Relaxed point defects in NbBiK2O6 (R-3)

Each is one defect in a periodic cell, named by the atoms that it adds and removes. Nearby atoms may have rearranged, and its site needn't be the most stable one. Unless it was free, the lattice is the bulk crystal's, which may come from another functional.

Nb in place of one O atom (Bi6K12Nb7O35, charge +4, atomic moments summing to 0.8 μB), loosely relaxed in r2SCAN:
60
Lattice="-8.3487 -4.8201 0 -8.3487 4.8201 0 0 3.2134 -12.0211" pbc="T T T"
Nb -5.525 0.037 -11.783
Nb -8.312 4.846 -11.603
O -12.237 1.055 -10.893
O -13.986 3.186 -10.778
O -9.519 0.498 -10.661
O -3.997 0.674 -10.7
O -6.809 1.089 -10.743
O -8.62 3.188 -10.664
O -3.201 3.396 -10.671
O -6.689 5.393 -10.702
O -9.576 5.995 -10.682
K -7.939 -1.741 -9.769
K -11.208 3.33 -9.696
Nb -10.747 -0.146 -9.366
K -5.667 3.064 -9.446
K -13.876 1.665 -8.429
K -2.7 1.248 -8.298
K -8.343 1.906 -8.262
O -11.341 1.115 -8.156
O -9.89 -1.2 -8.117
O -7.154 -0.272 -7.495
O -7.901 6.436 -7.483
O -12.623 3.75 -7.369
O -9.735 4.004 -7.368
O -6.806 3.782 -7.072
O -4.832 1.865 -6.806
Bi -8.318 -1.542 -6.284
Bi -5.548 -0.022 -6.119
Bi -8.361 4.9 -6.087
Bi -11.445 -0.263 -6.033
Bi -11.129 3.188 -5.844
O -9.478 -0.093 -5.372
Bi -5.827 3.073 -5.365
O -0.981 1.783 -5.25
O -6.658 -1.491 -5.065
O -11.701 1.396 -4.804
O -4.068 -0.411 -4.687
O -6.55 1.307 -4.683
O -9.48 3.823 -4.625
O -6.875 4.674 -4.547
O -4.104 3.53 -4.357
K -2.736 1.409 -3.518
K -13.859 1.71 -3.39
K -8.724 1.576 -3.328
K -5.667 -0.105 -2.475
K -11.273 0.002 -2.343
K -8.297 4.888 -2.316
O -4.405 2.075 -1.294
O -13.664 0.039 -1.151
O -7.068 -2.648 -1.094
O -4.323 -2.179 -1.088
O -9.914 -2.032 -1.066
O -2.396 -0.036 -1.045
O -7.871 0.076 -0.995
O -7.247 2.804 -0.991
O -9.972 1.91 -0.93
Nb -2.883 1.667 -0.224
Nb -8.23 -1.521 -0.056
Nb -5.601 3.263 -0.128
Nb -11.107 3.122 -0.021

Nb in place of one K atom (Bi6K11Nb7O36, charge +4), loosely relaxed in r2SCAN:
60
Lattice="-8.3487 -4.8201 0 -8.3487 4.8201 0 0 3.2134 -12.0211" pbc="T T T"
Nb -11.13 -0.001 -11.886
Nb -5.553 0.004 -11.741
O -8.513 3.217 -11.32
O -6.865 5.475 -11.292
O -9.632 5.792 -11.294
O -9.441 0.367 -10.941
O -12.289 1.272 -10.944
O -3.296 3.177 -10.939
O -3.991 0.602 -10.8
O -6.852 1.053 -10.803
O -14.16 3.173 -10.807
K -8.28 -1.818 -9.661
K -5.784 3.317 -9.678
K -11.019 3.337 -9.625
K -13.814 1.643 -8.553
K -8.368 1.496 -8.549
K -2.897 1.696 -8.477
O -7.266 -0.319 -7.061
O -10.552 1.644 -7.087
O -16.095 1.731 -7.11
O -12.697 3.444 -7.054
O -7.249 3.447 -7.089
O -4.584 4.432 -7.109
O -10.038 -1.357 -6.86
O -10.1 4.573 -6.87
O -4.932 1.608 -6.818
Bi -11.261 0.036 -5.968
Bi -8.271 4.9 -5.989
Bi -5.535 -0.132 -5.918
Bi -8.313 -1.558 -5.717
Bi -11.08 3.152 -5.694
Bi -5.646 3.205 -5.714
O -8.886 -3.243 -4.602
O -6.613 -1.286 -4.557
O -12.254 -1.242 -4.586
O -11.714 1.522 -4.581
O -6.726 4.592 -4.622
O -3.925 -0.358 -4.544
O -9.206 0.14 -4.511
O -6.662 1.602 -4.489
O -9.178 3.092 -4.526
Nb -8.355 1.586 -3.445
K -2.785 1.616 -3.366
K -13.905 1.599 -3.31
K -5.491 -0.108 -2.294
K -11.257 -0.013 -2.313
K -8.295 4.935 -2.337
O -8.21 0.157 -1.878
O -9.696 2.232 -1.843
O -7.14 2.477 -1.835
O -7.019 -2.557 -1.213
O -9.982 -2.105 -1.203
O -13.749 0.019 -1.215
O -2.397 0.062 -1.205
O -4.312 2.045 -1.205
O -12.608 2.536 -1.211
Nb -8.343 1.623 -0.431
Nb -8.38 -1.709 -0.225
Nb -13.817 -1.588 -0.236
Nb -2.832 -1.534 -0.233

Nb in place of one K atom (Bi6K11Nb7O36, charge +5, atomic moments summing to 0.8 μB), loosely relaxed in r2SCAN:
60
Lattice="-8.3487 -4.8201 0 -8.3487 4.8201 0 0 3.2134 -12.0211" pbc="T T T"
Nb -8.377 1.34 -12.012
Nb -2.999 1.733 -11.988
Nb -11.141 -0.004 -11.746
Nb -5.576 0.006 -11.594
O -8.404 3.215 -11.617
O -9.801 5.56 -11.572
O -7.073 5.789 -11.62
O -9.494 0.361 -10.715
O -12.267 1.236 -10.722
O -3.246 3.237 -10.685
O -4.131 0.766 -10.564
O -6.917 0.965 -10.601
O -14.02 3.197 -10.603
K -8.204 -1.68 -9.483
K -11.156 3.38 -9.459
K -5.628 3.084 -9.417
K -13.854 1.565 -8.437
K -8.418 1.587 -8.406
K -2.762 1.714 -8.354
O -16.152 1.682 -7.157
O -7.176 3.543 -7.172
O -7.302 -0.362 -7.14
O -10.63 1.67 -7.121
O -12.755 3.499 -7.142
O -4.49 4.43 -7.142
O -4.963 1.659 -6.975
O -10.087 4.527 -6.975
O -10.004 -1.314 -6.888
Bi -5.586 -0.048 -6.019
Bi -11.211 0.059 -5.952
Bi -8.296 4.849 -6.014
Bi -8.295 -1.623 -5.766
Bi -11.172 3.205 -5.78
Bi -5.59 3.248 -5.788
O -6.655 1.594 -4.78
O -3.931 -0.221 -4.666
O -9.187 3.139 -4.735
O -6.584 -1.286 -4.638
O -12.227 -1.231 -4.595
O -9.255 0.087 -4.606
O -0.552 1.54 -4.623
O -11.729 1.581 -4.593
O -6.728 4.555 -4.639
Nb -8.375 1.602 -3.748
K -13.959 1.596 -3.252
K -2.777 1.653 -3.294
K -5.324 -0.09 -2.38
K -8.394 4.89 -2.356
K -11.266 0.005 -2.322
O -7.951 0.21 -2.196
O -7.043 2.142 -2.197
O -9.549 2.188 -2.194
O -9.945 -2.166 -1.059
O -13.643 0.035 -1.062
O -7.074 -2.75 -1.031
O -2.51 0.037 -1.046
O -4.304 2.094 -1.038
O -12.695 2.556 -1.034
Nb -8.356 1.605 -0.707
Nb -13.702 -1.499 -0.009

Nb in place of one K atom (Bi6K11Nb7O36, charge +3, atomic moments summing to 0.8 μB), loosely relaxed in r2SCAN:
60
Lattice="-8.3487 -4.8201 0 -8.3487 4.8201 0 0 3.2134 -12.0211" pbc="T T T"
Nb -11.132 -0.002 -11.905
Nb -5.566 0.006 -11.813
O -8.691 3.187 -11.088
O -6.763 5.349 -11.081
O -9.485 0.476 -10.997
O -12.356 1.204 -11.002
O -3.193 3.173 -10.959
O -9.592 5.933 -11.038
O -6.797 1.184 -10.933
O -14.326 3.175 -10.931
O -12.297 5.315 -10.89
K -8.358 -1.616 -9.653
K -5.608 3.247 -9.662
K -11.091 3.211 -9.646
K -13.895 1.613 -8.743
K -8.348 1.604 -8.701
K -2.813 1.622 -8.568
O -16.032 1.957 -7.185
O -12.555 3.275 -7.167
O -4.765 4.416 -7.176
O -7.286 -0.142 -7.055
O -10.408 1.534 -7.066
O -7.353 3.436 -7.094
O -4.924 1.595 -6.86
O -10.042 4.588 -6.875
O -10.082 -1.393 -6.824
Bi -5.398 -0.272 -6.111
Bi -11.434 -0.016 -6.091
Bi -8.199 5.113 -6.132
Bi -8.322 -1.37 -5.686
Bi -10.919 3.072 -5.679
Bi -5.781 3.117 -5.709
O -8.837 -3.128 -4.656
O -6.523 -1.259 -4.654
O -3.863 -0.416 -4.653
O -6.793 4.618 -4.676
O -11.734 1.442 -4.646
O -4.014 3.543 -4.646
O -9.123 0.13 -4.248
O -6.681 1.672 -4.227
O -9.212 2.991 -4.181
K -2.782 1.601 -3.461
K -13.915 1.596 -3.358
Nb -8.322 1.587 -3.286
K -5.433 -0.104 -2.375
K -11.26 -0.045 -2.367
K -8.336 4.958 -2.376
O -8.113 0.114 -1.54
O -9.782 2.141 -1.484
O -7.186 2.56 -1.529
O -7.072 -2.64 -1.267
O -9.958 -2.126 -1.298
O -13.657 0.013 -1.262
O -2.432 0.032 -1.269
O -4.325 2.067 -1.291
O -12.662 2.612 -1.242
Nb -8.372 -1.601 -0.374
Nb -5.563 3.19 -0.37
Nb -11.119 3.222 -0.325
Nb -8.36 1.616 -0.004

Bi in place of one O atom (Bi7K12Nb6O35, charge +1), loosely relaxed in r2SCAN:
60
Lattice="-8.3487 -4.8201 0 -8.3487 4.8201 0 0 3.2134 -12.0211" pbc="T T T"
Nb -5.595 -0.028 -11.785
Nb -2.907 4.768 -11.848
Nb -8.388 4.861 -11.738
O -12.461 1.12 -10.794
O -6.893 1.082 -10.786
O -14.326 3.169 -10.813
O -8.749 3.181 -10.827
O -3.265 3.169 -10.805
O -12.357 5.317 -10.833
O -6.785 5.315 -10.798
O -9.623 5.969 -10.792
O -9.893 0.438 -10.37
K -5.67 3.082 -9.651
K -11.156 3.295 -9.656
K -8.274 -1.637 -9.624
Bi -11.147 0.035 -8.614
K -14.134 1.524 -8.553
K -2.778 1.39 -8.536
K -8.15 1.912 -8.414
O -10.017 -1.312 -7.498
O -5.161 1.547 -7.512
O -10.535 1.655 -7.453
O -7.393 -0.337 -7.386
O -6.904 3.905 -7.359
O -9.917 4.312 -7.401
O -7.97 6.512 -7.37
O -12.759 3.344 -7.347
Bi -5.601 -0.041 -6.306
Bi -8.3 4.845 -6.137
Bi -8.39 -1.587 -6.025
Bi -11.106 3.253 -6.019
Bi -5.523 3.143 -5.763
Bi -11.336 -0.037 -5.445
O -3.874 -0.076 -5.052
O -6.541 -1.469 -5.024
O -6.344 1.397 -4.919
O -0.706 1.596 -4.899
O -9.411 3.554 -4.865
O -6.863 4.466 -4.668
O -9.416 -0.373 -4.648
O -11.562 1.846 -4.535
O -12.367 -1.029 -3.95
K -13.89 1.473 -3.396
K -2.796 1.583 -3.385
K -8.411 1.701 -3.398
K -5.601 -0.099 -2.699
K -8.394 4.875 -2.499
K -11.038 -0.04 -2.056
O -7.104 -2.739 -1.145
O -4.425 -2.088 -1.147
O -13.511 0.024 -1.091
O -7.878 0.018 -1.138
O -2.413 0.025 -1.127
O -4.417 1.978 -1.108
O -9.926 2.068 -1.112
O -7.258 2.796 -1.096
O -9.92 -2.176 -0.881
Nb -11.182 3.196 -0.193
Nb -5.63 3.217 -0.169
Nb -8.252 -1.538 -0.15

Bi in place of one O atom (Bi7K12Nb6O35, charge +3), loosely relaxed in r2SCAN:
60
Lattice="-8.3487 -4.8201 0 -8.3487 4.8201 0 0 3.2134 -12.0211" pbc="T T T"
Nb -5.609 -0.002 -11.757
Nb -8.378 4.829 -11.652
O -12.364 1.087 -10.889
O -14.186 3.164 -10.775
O -3.184 3.248 -10.85
O -9.741 0.467 -10.66
O -4.058 0.611 -10.743
O -6.901 1.053 -10.718
O -8.694 3.17 -10.693
O -6.768 5.359 -10.72
O -9.644 5.948 -10.727
K -8.161 -1.696 -9.72
K -11.184 3.353 -9.743
K -5.706 3.064 -9.567
Bi -11.092 -0.049 -9.072
K -13.856 1.728 -8.503
K -2.77 1.363 -8.412
K -8.333 1.907 -8.323
O -9.844 -1.163 -7.707
O -10.916 1.558 -7.515
O -9.803 4.178 -7.46
O -7.155 -0.192 -7.368
O -16.122 1.663 -7.426
O -12.626 3.765 -7.387
O -6.795 3.734 -7.1
O -4.764 1.887 -6.75
Bi -8.328 -1.532 -6.191
Bi -8.32 4.894 -6.163
Bi -5.518 0.001 -6.069
Bi -11.073 3.183 -6.042
Bi -11.378 -0.158 -5.913
Bi -5.789 3.106 -5.357
O -0.851 1.673 -5.145
O -6.607 -1.466 -5.003
O -9.522 -0.319 -4.98
O -9.364 3.545 -4.887
O -3.914 -0.402 -4.779
O -11.565 1.608 -4.779
O -6.445 1.336 -4.608
O -6.891 4.678 -4.574
O -12.525 -1.17 -4.241
K -2.778 1.524 -3.515
K -13.801 1.659 -3.384
K -8.692 1.556 -3.31
K -5.688 -0.121 -2.447
K -8.345 4.864 -2.379
K -11.227 -0.035 -2.27
O -2.461 -0.05 -1.212
O -4.448 2.019 -1.227
O -7.139 -2.708 -1.074
O -4.416 -2.161 -1.101
O -9.941 -2.142 -1.081
O -13.639 0.017 -1.119
O -7.955 0.004 -1.019
O -9.993 1.949 -1
O -7.276 2.743 -1.045
Nb -2.892 1.564 -0.133
Nb -11.185 3.152 -0.114
Nb -5.647 3.223 -0.139
Nb -8.329 -1.578 -0.049

Bi in place of one O atom (Bi7K12Nb6O35, charge +5), loosely relaxed in r2SCAN:
60
Lattice="-8.3487 -4.8201 0 -8.3487 4.8201 0 0 3.2134 -12.0211" pbc="T T T"
Nb -5.608 -0.026 -11.771
Nb -8.389 4.834 -11.611
O -4.06 0.596 -10.757
O -12.382 0.985 -10.776
O -3.194 3.225 -10.843
O -6.938 0.997 -10.731
O -14.196 3.148 -10.733
O -8.731 3.153 -10.717
O -6.789 5.348 -10.671
O -9.652 5.958 -10.706
O -9.775 0.434 -10.632
K -11.239 3.324 -9.765
K -5.739 3.021 -9.712
K -8.182 -1.617 -9.644
Bi -11.234 -0.107 -9.23
K -2.756 1.395 -8.464
K -14.029 1.602 -8.449
K -8.349 1.905 -8.407
O -9.871 4.195 -7.483
O -10.975 1.481 -7.383
O -12.727 3.65 -7.413
O -8.007 6.531 -7.387
O -6.826 3.897 -7.322
O -10.127 -1.203 -7.176
O -7.382 -0.222 -7.215
O -4.998 1.804 -7.148
Bi -5.574 -0.007 -6.154
Bi -8.353 4.855 -6.178
Bi -11.138 3.289 -6.055
Bi -8.297 -1.639 -5.931
Bi -10.946 0.108 -5.776
Bi -5.758 3.103 -5.708
O -6.476 -1.487 -4.951
O -9.342 3.405 -4.988
O -12.318 -1.113 -4.864
O -3.868 -0.177 -4.914
O -0.641 1.536 -4.848
O -6.266 1.414 -4.697
O -11.637 1.708 -4.713
O -6.818 4.528 -4.691
O -9.353 -0.352 -4.601
K -2.825 1.692 -3.522
K -13.897 1.54 -3.331
K -8.416 1.687 -3.191
K -5.576 -0.142 -2.474
K -8.349 4.884 -2.413
K -11.217 0.006 -2.247
O -2.471 -0.042 -1.21
O -4.415 2.095 -1.184
O -7.103 -2.7 -1.109
O -4.391 -2.202 -1.117
O -9.926 -2.113 -1.067
O -13.624 0.002 -1.081
O -7.84 0.031 -0.999
O -9.972 1.944 -0.995
O -7.286 2.805 -0.978
Nb -2.862 1.555 -0.18
Nb -8.279 -1.554 -0.092
Nb -11.18 3.12 -0.113
Nb -5.678 3.229 -0.064

Bi in place of one O atom (Bi7K12Nb6O35, charge +7), loosely relaxed in r2SCAN:
60
Lattice="-8.3487 -4.8201 0 -8.3487 4.8201 0 0 3.2134 -12.0211" pbc="T T T"
Nb -5.555 -0.016 -11.813
Nb -8.34 4.805 -11.605
O -4.02 0.621 -10.756
O -6.842 1.039 -10.768
O -14.094 3.147 -10.769
O -9.581 0.429 -10.677
O -8.674 3.138 -10.715
O -3.04 3.271 -10.659
O -6.729 5.358 -10.707
O -9.621 5.904 -10.692
O -12.226 0.923 -10.632
K -11.22 3.334 -9.764
K -8.095 -1.712 -9.712
K -5.64 3.067 -9.729
Bi -10.968 -0.059 -9.256
K -2.78 1.279 -8.462
K -14.03 1.607 -8.445
K -8.202 1.926 -8.43
O -11.298 1.312 -7.668
O -10.338 -1.189 -7.534
O -12.691 3.648 -7.358
O -9.847 4.046 -7.44
O -8.113 6.513 -7.422
O -7.389 -0.293 -7.275
O -6.819 3.946 -7.322
O -5.06 1.81 -7.181
Bi -5.595 0.024 -6.174
Bi -8.356 4.844 -6.163
Bi -11.068 0.055 -5.956
Bi -8.232 -1.67 -5.944
Bi -11.161 3.407 -5.932
Bi -5.803 3.097 -5.711
O -6.455 -1.472 -4.957
O -12.311 -1.17 -4.93
O -9.403 -0.294 -4.874
O -3.928 -0.082 -4.863
O -0.669 1.57 -4.867
O -11.697 1.675 -4.9
O -9.405 3.534 -4.842
O -6.343 1.408 -4.727
O -6.831 4.538 -4.679
K -2.806 1.723 -3.467
K -13.878 1.552 -3.354
K -8.457 1.643 -3.208
K -5.527 -0.151 -2.462
K -8.336 4.925 -2.406
K -11.244 0.005 -2.291
O -13.675 0.01 -1.154
O -7.033 -2.66 -1.148
O -9.878 -2.104 -1.055
O -2.463 -0.058 -1.076
O -4.365 2.128 -1.076
O -12.649 2.548 -1.144
O -7.774 0.067 -1.008
O -9.946 1.865 -0.985
O -7.319 2.859 -1
Nb -2.78 1.584 -0.153
Nb -8.185 -1.529 -0.112
Nb -11.112 3.034 -0.086
Nb -5.718 3.264 -0.121

Bi in place of one O atom (Bi7K12Nb6O35, charge -1), loosely relaxed in r2SCAN:
60
Lattice="-8.3487 -4.8201 0 -8.3487 4.8201 0 0 3.2134 -12.0211" pbc="T T T"
Nb -11.164 0.006 -11.772
Nb -5.604 -0.014 -11.796
Nb -8.379 4.824 -11.77
O -12.31 5.273 -10.881
O -9.591 6.004 -10.858
O -9.612 0.544 -10.763
O -6.857 1.101 -10.831
O -12.372 1.167 -10.766
O -14.288 3.174 -10.817
O -8.82 3.195 -10.843
O -3.245 3.196 -10.821
O -6.756 5.277 -10.826
K -8.337 -1.535 -9.769
K -5.687 3.072 -9.673
K -11.166 3.283 -9.555
K -2.589 1.424 -8.616
K -14.365 1.744 -8.58
K -8.212 1.69 -8.474
Bi -11.604 0.116 -8.139
O -10.07 -1.099 -7.999
O -7.097 -0.511 -7.623
O -4.917 1.57 -7.517
O -7.034 3.797 -7.435
O -8.191 6.5 -7.414
O -12.714 3.199 -7.253
O -10.027 4.295 -7.314
O -10.46 1.584 -7.216
Bi -5.538 -0.036 -6.37
Bi -8.342 4.843 -6.158
Bi -8.42 -1.508 -6.013
Bi -11.107 3.182 -5.893
Bi -5.472 3.241 -5.925
Bi -11.076 -0.156 -5.063
O -6.307 1.512 -5.098
O -6.497 -1.35 -5.021
O -3.855 -0.086 -5.006
O -0.585 1.504 -4.816
O -9.345 3.434 -4.846
O -6.794 4.491 -4.793
O -11.649 1.781 -4.417
O -12.559 -1.143 -3.994
O -9.573 -0.538 -3.778
K -14.044 1.54 -3.433
K -8.268 1.623 -3.378
K -2.695 1.647 -3.355
K -5.534 -0.009 -2.74
K -8.378 4.798 -2.571
K -11.234 0.015 -1.886
O -4.449 -2.043 -1.157
O -9.921 2.086 -1.151
O -7.185 -2.808 -1.142
O -9.978 -2.119 -1.101
O -13.649 0.033 -1.135
O -7.866 0.021 -1.094
O -2.374 0.05 -1.125
O -4.39 2.044 -1.094
O -7.24 2.776 -1.121
Nb -8.364 -1.607 -0.201
Nb -11.162 3.228 -0.225
Nb -5.626 3.207 -0.182

Bi in place of one O atom (Bi7K12Nb6O35, charge -3), loosely relaxed in r2SCAN:
60
Lattice="-8.3487 -4.8201 0 -8.3487 4.8201 0 0 3.2134 -12.0211" pbc="T T T"
Nb -5.59 0.004 -11.84
Nb -8.339 4.853 -11.832
Nb -11.078 0.078 -11.588
O -9.257 0.367 -10.964
O -6.719 1.284 -10.982
O -12.269 5.184 -10.954
O -12.346 1.435 -10.903
O -14.479 3.244 -10.922
O -8.757 3.2 -10.912
O -6.723 5.308 -10.879
O -3.285 3.168 -10.788
O -9.59 5.953 -10.844
K -8.472 -1.681 -9.568
K -5.716 3.183 -9.614
K -11.009 3.317 -9.54
K -2.738 1.374 -8.621
K -8.136 1.595 -8.567
K -14.299 1.779 -8.64
Bi -11.438 0.148 -8.418
O -7.1 -0.588 -7.654
O -10.26 -1.329 -7.616
O -5.069 1.49 -7.644
O -7.1 3.678 -7.38
O -12.667 3.227 -7.35
O -10.027 4.353 -7.27
O -8.053 6.435 -7.325
O -10.358 1.594 -7.212
Bi -5.535 -0.095 -6.422
Bi -8.333 4.795 -6.105
Bi -8.412 -1.546 -5.93
Bi -11.114 3.148 -5.916
Bi -5.468 3.155 -5.923
Bi -11.186 -0.158 -5.18
O -3.821 -0.039 -5.083
O -6.341 1.401 -5.116
O -6.386 -1.438 -5.04
O -9.402 3.46 -4.789
O -0.518 1.465 -4.728
O -6.814 4.355 -4.741
O -11.673 1.802 -4.391
O -12.549 -1.131 -3.924
O -9.603 -0.539 -3.919
K -14.059 1.443 -3.474
K -8.287 1.611 -3.438
K -2.672 1.697 -3.293
K -5.508 -0.024 -2.798
K -8.398 4.739 -2.534
K -11.181 0.196 -2.004
O -7.169 -2.78 -1.258
O -4.385 -1.969 -1.195
O -13.562 0.048 -1.182
O -7.865 0.098 -1.193
O -9.858 2.211 -1.19
O -7.208 2.779 -1.186
O -10.076 -1.902 -1.019
O -2.26 0.139 -1.011
O -4.416 1.903 -1.026
Nb -8.327 -1.576 -0.315
Nb -5.565 3.217 -0.269
Nb -2.789 -1.524 -0.22

Bi in place of one O atom (Bi7K12Nb6O35, charge +2, atomic moments summing to 0.9 μB), loosely relaxed in r2SCAN:
60
Lattice="-8.3487 -4.8201 0 -8.3487 4.8201 0 0 3.2134 -12.0211" pbc="T T T"
Nb -5.603 -0.01 -11.754
Nb -8.372 4.826 -11.653
O -12.37 1.104 -10.896
O -3.188 3.234 -10.852
O -4.047 0.599 -10.753
O -14.187 3.157 -10.775
O -6.899 1.046 -10.707
O -8.72 3.168 -10.698
O -6.751 5.328 -10.735
O -9.623 5.963 -10.74
O -9.755 0.472 -10.628
K -8.152 -1.657 -9.716
K -11.212 3.338 -9.715
K -5.669 3.015 -9.504
Bi -11.09 -0.028 -8.973
K -13.912 1.63 -8.479
K -2.734 1.369 -8.429
K -8.315 1.952 -8.3
O -9.846 -1.185 -7.732
O -10.862 1.577 -7.541
O -9.837 4.19 -7.458
O -7.844 6.509 -7.459
O -7.197 -0.201 -7.392
O -12.674 3.669 -7.392
O -6.838 3.833 -7.175
O -4.831 1.823 -6.922
Bi -8.334 -1.531 -6.193
Bi -8.335 4.912 -6.165
Bi -5.531 0.013 -6.114
Bi -11.094 3.19 -6.049
Bi -11.365 -0.179 -5.804
Bi -5.743 3.14 -5.38
O -0.927 1.699 -5.182
O -6.589 -1.496 -5.044
O -9.468 -0.28 -4.96
O -9.395 3.547 -4.893
O -3.917 -0.373 -4.815
O -11.577 1.627 -4.762
O -6.402 1.309 -4.631
O -6.965 4.733 -4.57
O -12.398 -1.138 -4.145
K -2.79 1.494 -3.487
K -13.805 1.633 -3.39
K -8.63 1.6 -3.332
K -5.685 -0.13 -2.484
K -8.363 4.875 -2.384
K -11.158 -0.032 -2.211
O -2.463 -0.049 -1.211
O -4.448 1.999 -1.213
O -7.138 -2.723 -1.061
O -9.929 -2.169 -1.056
O -4.416 -2.156 -1.104
O -13.612 0.018 -1.112
O -7.949 -0.01 -1.012
O -9.972 1.97 -1.012
O -7.275 2.749 -1.045
Nb -2.897 1.558 -0.077
Nb -11.18 3.162 -0.129
Nb -5.635 3.216 -0.148
Nb -8.331 -1.589 -0.03

Bi in place of one O atom (Bi7K12Nb6O35, charge +4, atomic moments summing to 0.8 μB), loosely relaxed in r2SCAN:
60
Lattice="-8.3487 -4.8201 0 -8.3487 4.8201 0 0 3.2134 -12.0211" pbc="T T T"
Nb -5.603 -0.022 -11.767
Nb -8.376 4.83 -11.631
O -4.053 0.593 -10.755
O -12.373 1.024 -10.822
O -14.203 3.148 -10.756
O -3.175 3.228 -10.837
O -6.912 1.02 -10.721
O -8.712 3.159 -10.706
O -6.769 5.338 -10.696
O -9.635 5.955 -10.72
O -9.759 0.445 -10.618
K -11.216 3.323 -9.763
K -8.178 -1.634 -9.652
K -5.708 3.027 -9.634
Bi -11.179 -0.072 -9.142
K -2.763 1.367 -8.465
K -13.982 1.624 -8.464
K -8.327 1.94 -8.354
O -10.91 1.527 -7.467
O -9.83 4.206 -7.464
O -10.03 -1.186 -7.427
O -12.685 3.68 -7.429
O -7.935 6.525 -7.395
O -7.289 -0.213 -7.315
O -6.787 3.886 -7.214
O -4.915 1.86 -7.014
Bi -5.546 -0.003 -6.158
Bi -11.103 3.242 -6.063
Bi -8.338 4.893 -6.142
Bi -8.329 -1.56 -6.041
Bi -11.215 -0.036 -5.882
Bi -5.776 3.093 -5.55
O -6.531 -1.465 -4.993
O -3.874 -0.233 -4.904
O -0.675 1.627 -4.915
O -9.365 3.494 -4.924
O -9.478 -0.303 -4.807
O -11.635 1.688 -4.764
O -6.379 1.357 -4.692
O -6.862 4.557 -4.597
O -12.418 -1.213 -4.51
K -2.767 1.563 -3.484
K -13.875 1.6 -3.353
K -8.549 1.633 -3.249
K -5.622 -0.121 -2.482
K -8.339 4.88 -2.383
K -11.211 -0.029 -2.288
O -2.461 -0.047 -1.203
O -4.419 2.056 -1.202
O -7.113 -2.709 -1.088
O -4.403 -2.176 -1.11
O -13.608 0.006 -1.094
O -9.925 -2.13 -1.049
O -7.876 0.013 -1.006
O -9.98 1.938 -0.996
O -7.272 2.776 -1.009
Nb -8.291 -1.563 -0.063
Nb -2.872 1.554 -0.14
Nb -11.179 3.131 -0.116
Nb -5.655 3.221 -0.096

Bi in place of one O atom (Bi7K12Nb6O35, charge +6, atomic moments summing to 0.9 μB), loosely relaxed in r2SCAN:
60
Lattice="-8.3487 -4.8201 0 -8.3487 4.8201 0 0 3.2134 -12.0211" pbc="T T T"
Nb -5.573 -0.022 -11.79
Nb -8.353 4.819 -11.612
O -4.034 0.619 -10.754
O -3.095 3.246 -10.789
O -9.678 0.452 -10.671
O -12.307 0.96 -10.74
O -6.884 1.013 -10.749
O -8.689 3.147 -10.717
O -14.127 3.15 -10.742
O -6.753 5.356 -10.683
O -9.632 5.924 -10.699
K -11.219 3.338 -9.787
K -8.127 -1.658 -9.692
K -5.682 3.036 -9.715
Bi -11.086 -0.072 -9.225
K -2.764 1.358 -8.464
K -14.009 1.592 -8.439
K -8.29 1.93 -8.412
O -11.055 1.432 -7.492
O -9.852 4.145 -7.51
O -12.713 3.67 -7.436
O -8.042 6.514 -7.434
O -10.191 -1.188 -7.316
O -7.384 -0.241 -7.266
O -6.804 3.917 -7.329
O -5.016 1.81 -7.157
Bi -5.584 0.002 -6.174
Bi -8.348 4.84 -6.194
Bi -11.145 3.318 -6.065
Bi -8.28 -1.65 -5.984
Bi -10.989 0.086 -5.841
Bi -5.784 3.094 -5.701
O -6.472 -1.508 -5
O -9.366 3.418 -4.985
O -12.318 -1.135 -4.884
O -3.884 -0.172 -4.924
O -0.674 1.548 -4.906
O -11.674 1.7 -4.808
O -9.36 -0.338 -4.718
O -6.284 1.397 -4.704
O -6.841 4.52 -4.679
K -2.823 1.676 -3.52
K -13.893 1.547 -3.351
K -8.425 1.673 -3.209
K -5.55 -0.156 -2.475
K -8.335 4.903 -2.414
K -11.224 0.012 -2.273
O -2.463 -0.049 -1.156
O -7.064 -2.685 -1.124
O -9.89 -2.107 -1.083
O -13.639 0.001 -1.11
O -4.382 2.111 -1.144
O -12.684 2.578 -1.128
O -7.807 0.047 -1.005
O -9.943 1.916 -0.994
O -7.282 2.831 -0.985
Nb -2.806 1.579 -0.183
Nb -8.228 -1.545 -0.099
Nb -11.138 3.079 -0.095
Nb -5.679 3.243 -0.08

Bi in place of one K atom (Bi7K11Nb6O36, charge +4), loosely relaxed in r2SCAN:
60
Lattice="-8.3487 -4.8201 0 -8.3487 4.8201 0 0 3.2134 -12.0211" pbc="T T T"
Nb -11.159 0.007 -11.913
Nb -5.58 -0.001 -11.799
O -8.635 3.187 -11.206
O -6.808 5.395 -11.17
O -9.639 5.881 -11.202
O -9.465 0.381 -10.991
O -12.338 1.241 -10.988
O -3.311 3.169 -10.983
O -6.843 1.115 -10.883
O -14.279 3.164 -10.905
O -12.332 5.355 -10.877
K -8.312 -1.725 -9.623
K -11.112 3.28 -9.6
K -5.715 3.264 -9.629
K -8.394 1.542 -8.62
K -13.882 1.614 -8.639
K -2.872 1.665 -8.555
O -16.12 1.671 -7.168
O -7.24 3.448 -7.152
O -4.554 4.482 -7.151
O -7.325 -0.328 -7.137
O -10.581 1.661 -7.145
O -12.798 3.448 -7.123
O -10.119 4.554 -6.977
O -10.066 -1.374 -6.946
O -4.963 1.627 -6.939
Bi -5.611 -0.08 -5.979
Bi -11.218 0.049 -5.984
Bi -8.307 4.839 -6.023
Bi -8.342 -1.617 -5.807
Bi -11.17 3.186 -5.799
Bi -5.613 3.237 -5.802
O -0.559 1.539 -4.665
O -6.748 4.53 -4.65
O -6.681 -1.263 -4.616
O -12.254 -1.226 -4.633
O -3.974 -0.31 -4.64
O -9.349 -0.001 -4.607
O -11.683 1.565 -4.61
O -6.513 1.557 -4.588
O -9.269 3.245 -4.618
K -13.932 1.602 -3.385
Bi -8.387 1.591 -3.421
K -2.8 1.619 -3.426
K -5.481 -0.077 -2.36
K -11.262 -0.035 -2.353
K -8.359 4.942 -2.378
O -8.148 0.127 -1.643
O -9.745 2.2 -1.642
O -7.142 2.563 -1.604
O -7.081 -2.641 -1.255
O -9.991 -2.115 -1.251
O -13.662 0.034 -1.259
O -2.45 0.059 -1.256
O -4.319 2.079 -1.271
O -12.683 2.618 -1.251
Nb -8.392 -1.693 -0.292
Nb -2.858 -1.538 -0.291
Nb -5.524 3.231 -0.333
Nb -8.347 1.617 -0.172
